Relaxed point defects in Ti5SiSb3 (Pnma)

Each is one defect in a periodic cell, named by the atoms that it adds and removes. Nearby atoms may have rearranged, and its site needn't be the most stable one. Unless it was free, the lattice is the bulk crystal's, which may come from another functional.

One interstitial O atom (OSb12Si4Ti20), relaxed in r2SCAN with the lattice free:
37
Lattice="-7.1133 0.0431 0.0883 -14.1431 -13.4662 0.1922 14.0556 13.4576 6.8887" pbc="T T T"
Ti -12.44 -10.106 0.219
Sb -8.717 -6.138 0.164
Ti -3.97 -1.264 0.851
Sb -6.201 -3.28 1.039
O -3.109 0.604 1.135
Si -17.052 -9.868 1.17
Ti -11.238 -5.155 1.155
Ti -1.209 1.623 1.388
Ti -14.904 -8.407 1.471
Ti -4.262 1.769 2.164
Ti -11.477 -8.404 2.412
Si 0.637 3.314 2.473
Ti -7.746 -5.072 2.627
Sb -9.886 -3.254 2.686
Ti -7.716 -1.567 2.753
Ti -1.907 3.407 3.405
Sb -5.198 -0.542 3.487
Sb 5.123 6.154 3.477
Sb -12.397 -6.106 3.634
Ti -5.364 -3.373 3.732
Sb -1.963 0.579 3.855
Ti 0.51 1.61 4.376
Sb 2.646 3.289 4.446
Ti 0.493 5.084 4.452
Si -7.939 -3.386 4.616
Ti 4.157 8.447 4.746
Ti -2.906 -1.728 4.977
Ti -6.326 -1.744 5.709
Ti 7.721 8.444 5.678
Ti 4.024 5.172 5.936
Si 9.815 10.046 5.991
Sb -1.008 3.307 6.12
Ti -3.135 1.426 6.413
Sb 1.503 6.129 6.934
Ti 5.22 10.05 6.914
Sb 12.796 12.683 6.89
Sb -5.822 0.679 6.952
